Relaxed surfaces of Nb3N2 (I4/mmm)

Miller indices refer to the conventional cell with roughly a = 3.1 Å, c = 12.7 Å. A slab's termination, or an adsorbate's site, needn't be the most stable one. Unless it was free, the lattice is the bulk crystal's, which may come from another functional.

A (001) slab (4 N and 6 Nb atoms), relaxed in RPBE:
10
Lattice="3.1158 0 0 0 3.1158 0 0 0 25.7026" pbc="T T F"
N 0 0 7.366
Nb 1.558 1.558 7.686
Nb 0 0 9.622
Nb 1.558 1.558 11.594
N 0 0 11.864
N 1.558 1.558 13.838
Nb 0 0 14.108
Nb 1.558 1.558 16.081
Nb 0 0 18.016
N 1.558 1.558 18.336

A (001) slab with H added as an adsorbate (1 H, 16 N and 24 Nb atoms), relaxed in RPBE with the first 20 atoms held:
41
Lattice="6.2316 0 0 0 6.2316 0 0 0 25.7026" pbc="T T F"
N 0 0 6.116
N 3.116 0 6.116
N 0 3.116 6.116
N 3.116 3.116 6.116
Nb 1.558 1.558 6.436
Nb 4.674 1.558 6.436
Nb 1.558 4.674 6.436
Nb 4.674 4.674 6.436
Nb 0 0 8.372
Nb 3.116 0 8.372
Nb 0 3.116 8.372
Nb 3.116 3.116 8.372
Nb 1.558 1.558 10.344
Nb 4.674 1.558 10.344
Nb 1.558 4.674 10.344
Nb 4.674 4.674 10.344
N 0 0 10.614
N 3.116 0 10.614
N 0 3.116 10.614
N 3.116 3.116 10.614
N 1.556 1.556 12.592
N 4.676 1.556 12.592
N 1.556 4.676 12.592
N 4.676 4.676 12.592
Nb 0 0 12.873
Nb 3.116 0 12.855
Nb 0 3.116 12.855
Nb 3.116 3.116 12.857
Nb 1.562 1.562 14.833
Nb 4.669 1.562 14.833
Nb 1.562 4.669 14.833
Nb 4.669 4.669 14.833
Nb 3.116 0 16.775
Nb 0 3.116 16.775
Nb 3.116 3.116 16.838
Nb 0 0 16.97
N 1.57 1.57 17.072
N 4.661 1.57 17.072
N 1.57 4.661 17.072
N 4.661 4.661 17.072
H 0 0 18.777

A (001) slab with H added as an adsorbate (1 H, 16 N and 24 Nb atoms), relaxed in RPBE with the first 20 atoms held:
41
Lattice="6.2316 0 0 0 6.2316 0 0 0 25.7026" pbc="T T F"
N 0 0 6.116
N 3.116 0 6.116
N 0 3.116 6.116
N 3.116 3.116 6.116
Nb 1.558 1.558 6.436
Nb 4.674 1.558 6.436
Nb 1.558 4.674 6.436
Nb 4.674 4.674 6.436
Nb 0 0 8.372
Nb 3.116 0 8.372
Nb 0 3.116 8.372
Nb 3.116 3.116 8.372
Nb 1.558 1.558 10.344
Nb 4.674 1.558 10.344
Nb 1.558 4.674 10.344
Nb 4.674 4.674 10.344
N 0 0 10.614
N 3.116 0 10.614
N 0 3.116 10.614
N 3.116 3.116 10.614
N 1.557 1.557 12.618
N 4.673 1.557 12.591
N 1.557 4.673 12.591
N 4.673 4.673 12.581
Nb 3.117 3.117 12.873
Nb 6.23 3.116 12.873
Nb 3.116 6.23 12.873
Nb 6.23 6.23 12.873
Nb 1.556 1.556 14.838
Nb 4.672 1.556 14.835
Nb 1.556 4.672 14.835
Nb 4.672 4.672 14.818
Nb 3.146 3.146 16.753
Nb 6.193 3.146 16.753
Nb 3.146 6.193 16.753
Nb 6.193 6.193 16.753
N 4.67 1.554 17.104
N 1.554 4.67 17.104
N 4.67 4.67 17.073
N 1.554 1.554 17.306
H 1.553 1.553 18.336

A (001) slab with CO added as an adsorbate (1 C, 16 N, 24 Nb and 1 O atoms), relaxed in RPBE with the first 20 atoms held:
42
Lattice="6.2316 0 0 0 6.2316 0 0 0 25.7026" pbc="T T F"
N 0 0 6.116
N 3.116 0 6.116
N 0 3.116 6.116
N 3.116 3.116 6.116
Nb 1.558 1.558 6.436
Nb 4.674 1.558 6.436
Nb 1.558 4.674 6.436
Nb 4.674 4.674 6.436
Nb 0 0 8.372
Nb 3.116 0 8.372
Nb 0 3.116 8.372
Nb 3.116 3.116 8.372
Nb 1.558 1.558 10.344
Nb 4.674 1.558 10.344
Nb 1.558 4.674 10.344
Nb 4.674 4.674 10.344
N 0 0 10.614
N 3.116 0 10.614
N 0 3.116 10.614
N 3.116 3.116 10.614
N 1.56 1.56 12.592
N 4.671 1.56 12.592
N 1.56 4.672 12.593
N 4.671 4.672 12.593
Nb 0 0 12.858
Nb 3.115 0 12.874
Nb 0 3.116 12.874
Nb 3.116 3.116 12.873
Nb 1.54 1.54 14.844
Nb 4.692 1.54 14.844
Nb 1.54 4.691 14.844
Nb 4.692 4.692 14.844
Nb 3.115 0 16.76
Nb 0.001 3.114 16.76
Nb 3.117 3.115 16.786
Nb 6.231 6.23 16.93
N 1.586 1.586 17.069
N 4.645 1.585 17.069
N 1.587 4.644 17.068
N 4.645 4.644 17.067
C 0 6.228 19.106
O 6.231 6.227 20.262
